Relaxed surfaces of Rb4NaNb5O15 (Pm)

Miller indices refer to the conventional cell with roughly a = 5.9 Å, b = 4.1 Å, c = 29.4 Å, beta = 90.7°. A slab's termination, or an adsorbate's site, needn't be the most stable one. Unless it was free, the lattice is the bulk crystal's, which may come from another functional.

A (10-5) slab (6 Na, 30 Nb, 90 O and 24 Rb atoms), relaxed in r2SCAN with the first 53 atoms held:
150
Lattice="3.9657 0 0 0 40.1542 0 0 0 28.7935" pbc="T T F"
Rb 0 0.282 12.218
Rb 0 8.221 12.224
Rb 0 16.116 12.292
Rb 0 20.113 12.308
Rb 0 24.173 12.33
Rb 0 28.237 12.314
Rb 0 32.307 12.289
Rb 0 36.378 12.264
O 1.983 2.412 12.385
O 1.983 6.122 12.411
O 1.983 10.352 12.424
O 1.983 38.434 12.44
O 1.983 14.006 12.45
O 1.983 18.151 12.549
O 1.983 22.166 12.535
O 1.983 26.234 12.517
O 1.983 30.302 12.489
O 1.983 34.374 12.461
Nb 1.983 2.264 14.202
Nb 1.983 6.163 14.221
Nb 1.983 10.177 14.228
Nb 1.983 14.046 14.255
Nb 1.983 26.171 14.343
Nb 1.983 30.24 14.318
Nb 1.983 34.311 14.289
Nb 1.983 38.389 14.27
O 1.983 0.352 14.448
O 1.983 8.243 14.434
Nb 1.983 18.07 14.354
Nb 1.983 22.109 14.357
O 0 2.286 14.474
O 0 6.309 14.499
O 0 10.178 14.513
O 0 14.164 14.505
O 1.983 16.156 14.513
O 1.983 24.284 14.54
O 1.983 28.356 14.517
O 0 30.381 14.537
O 1.983 32.426 14.49
O 0 34.448 14.509
O 1.983 36.495 14.474
O 0 38.547 14.527
O 1.983 4.281 14.557
O 1.983 12.173 14.613
O 0 18.186 14.591
O 1.983 20.22 14.561
O 0 22.244 14.581
O 0 26.31 14.564
Na 0 0.297 16.053
Na 0 8.183 16.062
Rb 0 12.118 16.56
Rb 0 16.115 16.576
Rb 0 20.175 16.598
Rb 0 12.245 7.371
Rb 0 20.154 7.442
Rb 0 4.404 7.575
Rb 0 28.041 7.747
Rb 0 0.251 7.754
Rb 0 32.236 7.833
Rb 0 36.337 7.805
O 1.983 2.271 8.039
O 1.983 10.338 8.004
O 1.983 14.139 8.007
O 1.983 6.235 8.052
O 1.983 18.265 8.055
O 1.983 22.033 8.099
O 1.983 30.238 8.14
O 1.983 34.329 8.117
O 1.983 38.377 8.085
O 1.983 26.209 8.184
Nb 1.983 10.256 9.748
Nb 1.983 14.241 9.749
Nb 1.983 2.298 9.838
Nb 1.983 6.364 9.798
Nb 1.983 18.139 9.795
Nb 1.983 22.106 9.842
Nb 1.983 26.028 9.925
Nb 1.983 30.163 9.936
Nb 1.983 34.294 9.918
Nb 1.983 38.381 9.887
O 1.983 0.249 10.11
O 0 2.26 10.145
O 1.983 4.215 10.122
O 0 10.27 10.138
O 1.983 12.213 10.136
O 0 14.139 10.145
O 1.983 36.413 10.146
O 0 6.166 10.161
O 1.983 8.244 10.175
O 1.983 16.172 10.187
O 0 18.182 10.183
O 1.983 20.148 10.205
O 0 22.137 10.219
O 1.983 24.159 10.239
O 1.983 28.312 10.189
O 0 30.352 10.224
O 1.983 32.392 10.163
O 0 34.402 10.199
O 0 38.408 10.167
O 0 26.257 10.272
Na 0 4.273 11.498
Na 0 12.207 11.487
Rb 0 4.262 16.513
Rb 0 36.462 16.521
Rb 0 24.209 16.603
Rb 0 28.254 16.601
Rb 0 32.322 16.584
O 1.983 38.646 16.811
O 1.983 2.107 16.89
O 1.983 6.437 16.944
O 1.983 34.442 16.94
O 1.983 9.987 16.963
O 1.983 18.147 17.02
O 1.983 22.201 16.994
O 1.983 26.235 16.973
O 1.983 30.311 16.954
O 1.983 14.1 17.117
Nb 1.983 38.587 18.597
Nb 1.983 2.171 18.661
Nb 1.983 6.324 18.715
Nb 1.983 10.056 18.736
Nb 1.983 30.194 18.738
Nb 1.983 34.317 18.719
Nb 1.983 18.25 18.794
Nb 1.983 22.208 18.767
Nb 1.983 26.167 18.751
Nb 1.983 14.23 18.878
O 0 38.544 18.948
O 0 2.289 19.048
O 1.983 20.168 19.026
O 1.983 24.248 19.006
O 1.983 28.348 18.981
O 1.983 32.513 18.969
O 0 6.166 19.095
O 0 10.049 19.123
O 1.983 16.074 19.109
O 0 18.125 19.133
O 0 22.209 19.096
O 0 26.291 19.081
O 0 30.414 19.074
O 1.983 36.657 19.144
O 1.983 0.318 19.181
O 1.983 4.228 19.159
O 0 34.576 19.15
O 1.983 8.131 19.313
O 1.983 11.962 19.302
O 0 14.027 19.342
Na 0 36.596 20.107
Na 0 4.217 20.155
Rb 0 11.957 21.078

A (10-5) slab (6 Na, 30 Nb, 90 O and 24 Rb atoms), relaxed in r2SCAN with the first 53 atoms held:
150
Lattice="3.9657 0 0 0 40.1542 0 0 0 28.8163" pbc="T T F"
Rb 0 0.282 12.218
Rb 0 8.221 12.224
Rb 0 16.116 12.292
Rb 0 24.173 12.33
Rb 0 28.237 12.314
Rb 0 32.307 12.289
Rb 0 36.378 12.264
O 1.983 2.412 12.385
O 1.983 6.122 12.411
O 1.983 10.352 12.424
O 1.983 38.434 12.44
O 1.983 14.006 12.45
O 1.983 18.151 12.549
O 1.983 22.166 12.535
O 1.983 26.234 12.517
O 1.983 30.302 12.489
O 1.983 34.374 12.461
Nb 1.983 2.264 14.202
Nb 1.983 6.163 14.221
Nb 1.983 10.177 14.228
Nb 1.983 14.046 14.255
Nb 1.983 26.171 14.343
Nb 1.983 30.24 14.318
Nb 1.983 34.311 14.289
Nb 1.983 38.389 14.27
O 1.983 0.352 14.448
O 1.983 8.243 14.434
Nb 1.983 18.07 14.354
Nb 1.983 22.109 14.357
O 0 2.286 14.474
O 0 6.309 14.499
O 0 10.178 14.513
O 0 14.164 14.505
O 1.983 16.156 14.513
O 1.983 24.284 14.54
O 1.983 28.356 14.517
O 0 30.381 14.537
O 1.983 32.426 14.49
O 0 34.448 14.509
O 1.983 36.495 14.474
O 0 38.547 14.527
O 1.983 4.281 14.557
O 1.983 12.173 14.613
O 0 18.186 14.591
O 1.983 20.22 14.561
O 0 22.244 14.581
O 0 26.31 14.564
Na 0 0.297 16.053
Na 0 8.183 16.062
Rb 0 12.118 16.56
Rb 0 16.115 16.576
Rb 0 20.175 16.598
Rb 0 24.239 16.582
Rb 0 12.229 7.325
Rb 0 20.224 7.275
Rb 0 4.396 7.55
Rb 0 0.243 7.734
Rb 0 32.083 7.656
Rb 0 36.29 7.78
O 1.983 18.259 7.891
O 1.983 22.115 7.93
O 1.983 2.281 8.024
O 1.983 6.238 8.033
O 1.983 10.331 7.992
O 1.983 14.127 7.964
O 1.983 26.204 8.025
O 1.983 34.287 8.098
O 1.983 38.38 8.068
O 1.983 30.286 8.154
Nb 1.983 18.173 9.63
Nb 1.983 10.249 9.735
Nb 1.983 14.257 9.703
Nb 1.983 22.225 9.665
Nb 1.983 26.153 9.718
Nb 1.983 2.288 9.823
Nb 1.983 6.351 9.779
Nb 1.983 30.086 9.889
Nb 1.983 34.226 9.893
Nb 1.983 38.356 9.868
O 0 18.164 10.037
O 1.983 20.147 10.018
O 1.983 0.295 10.1
O 0 2.299 10.137
O 1.983 4.246 10.114
O 0 6.19 10.149
O 0 10.28 10.13
O 1.983 12.219 10.119
O 0 14.147 10.116
O 1.983 16.181 10.11
O 0 22.14 10.063
O 1.983 24.143 10.117
O 1.983 36.444 10.126
O 1.983 8.253 10.168
O 0 26.179 10.195
O 1.983 28.218 10.194
O 1.983 32.376 10.171
O 0 34.412 10.191
O 0 38.448 10.158
O 0 30.309 10.25
Na 0 4.284 11.482
Na 0 12.22 11.461
Rb 0 20.15 12.023
Rb 0 4.258 16.511
Rb 0 36.454 16.526
Rb 0 28.268 16.587
Rb 0 32.319 16.579
O 1.983 38.633 16.835
O 1.983 2.106 16.908
O 1.983 6.432 16.941
O 1.983 10.003 16.967
O 1.983 22.214 17.049
O 1.983 26.257 17.022
O 1.983 30.308 17.003
O 1.983 34.428 16.977
O 1.983 18.098 17.107
O 1.983 14.136 17.221
Nb 1.983 38.573 18.619
Nb 1.983 2.169 18.677
Nb 1.983 6.325 18.709
Nb 1.983 10.063 18.736
Nb 1.983 22.297 18.817
Nb 1.983 26.236 18.791
Nb 1.983 30.209 18.778
Nb 1.983 34.301 18.752
Nb 1.983 18.265 18.872
Nb 1.983 14.11 18.983
O 1.983 24.232 19.047
O 1.983 28.33 19.025
O 1.983 32.486 18.999
O 0 38.53 18.977
O 0 2.291 19.073
O 0 6.194 19.102
O 0 10.123 19.108
O 1.983 20.11 19.089
O 0 26.278 19.125
O 0 30.393 19.119
O 1.983 0.311 19.184
O 1.983 4.24 19.15
O 0 22.182 19.163
O 0 34.551 19.187
O 1.983 36.635 19.162
O 1.983 8.171 19.272
O 1.983 12.053 19.32
O 0 18.072 19.306
O 1.983 16.015 19.436
O 0 14.037 19.483
Na 0 36.58 20.13
Na 0 4.235 20.158
Rb 0 11.86 21.245
Rb 0 16.203 21.315

A (001) slab (4 Na, 20 Nb, 60 O and 16 Rb atoms), relaxed in r2SCAN with the first 64 atoms held:
100
Lattice="5.8475 0 0 0 7.9314 0 0 0 45.2072" pbc="T T F"
O 2.754 1.983 13.614
O 2.754 5.949 13.614
O 5.663 1.983 13.779
O 5.663 5.949 13.779
O 1.185 0 15.146
O 1.185 3.966 15.146
Rb 4.065 0 15.306
Rb 4.065 3.966 15.306
Nb 1.082 1.983 15.442
Nb 1.082 5.949 15.442
O 2.613 1.983 16.587
O 2.613 5.949 16.587
O 5.637 1.983 16.71
O 5.637 5.949 16.71
O 3.917 0 18.099
O 3.917 3.966 18.099
Nb 3.733 1.983 18.301
Nb 3.733 5.949 18.301
Na 0.581 0 18.472
Na 0.581 3.966 18.472
O 2.306 1.983 19.436
O 2.306 5.949 19.436
O 5.219 1.983 19.529
O 5.219 5.949 19.529
O 0.769 0 20.905
O 0.769 3.966 20.905
Rb 3.64 0 21.104
Rb 3.64 3.966 21.104
Nb 0.689 1.983 21.196
Nb 0.689 5.949 21.196
O 2.134 1.983 22.439
O 5.171 1.983 22.414
O 2.134 5.949 22.439
O 5.171 5.949 22.414
O 3.558 0 23.909
O 3.558 3.966 23.909
Rb 0.6 0 24.035
Rb 0.6 3.966 24.035
Nb 3.492 1.983 24.159
Nb 3.492 5.949 24.159
O 2.114 1.983 25.363
O 4.926 1.983 25.398
O 2.114 5.949 25.363
O 4.926 5.949 25.398
O 0.511 0 26.858
O 0.511 3.966 26.858
Rb 3.401 0 26.989
Rb 3.401 3.966 26.989
Nb 0.448 1.983 27.111
Nb 0.448 5.949 27.111
O 1.881 1.983 28.349
O 4.918 1.983 28.316
O 1.881 5.949 28.349
O 4.918 5.949 28.316
O 3.314 0 29.811
O 3.314 3.966 29.811
Rb 0.354 0 29.943
Rb 0.354 3.966 29.943
Nb 3.248 1.983 30.063
Nb 3.248 5.949 30.063
O 1.872 1.983 31.265
O 4.681 1.983 31.306
O 1.872 5.949 31.265
O 4.681 5.949 31.306
O 0.654 1.983 8.074
Rb 4.564 0.062 9.146
Rb 4.564 3.904 9.146
O 1.62 4.179 9.323
O 1.62 7.718 9.323
Nb 1.455 1.983 9.668
Nb 1.681 5.949 10.027
O 3.197 1.983 10.576
O 3.402 5.949 10.672
O 0.179 1.983 10.949
O 0.365 5.949 11.237
O 4.374 0.004 12.275
O 4.374 3.962 12.275
Nb 4.181 1.983 12.468
Nb 4.238 5.949 12.559
Na 0.986 0.065 12.829
Na 0.986 3.901 12.829
O 0.261 0.034 32.76
O 0.261 3.931 32.76
Rb 3.161 4.013 32.903
Rb 3.161 7.884 32.903
Nb 0.113 1.983 33.005
Nb 0.235 5.949 33.116
O 1.69 5.949 34.194
O 1.591 1.983 34.31
O 4.662 1.983 34.252
O 4.714 5.949 34.296
O 3.356 0.086 35.731
Nb 2.9 1.983 35.676
O 3.356 3.879 35.731
Nb 3.197 5.949 36.042
O 1.694 5.949 36.999
Rb 0.107 0.095 37.164
O 2.086 1.983 37.243
Rb 0.107 3.871 37.164
O 4.383 5.949 37.36
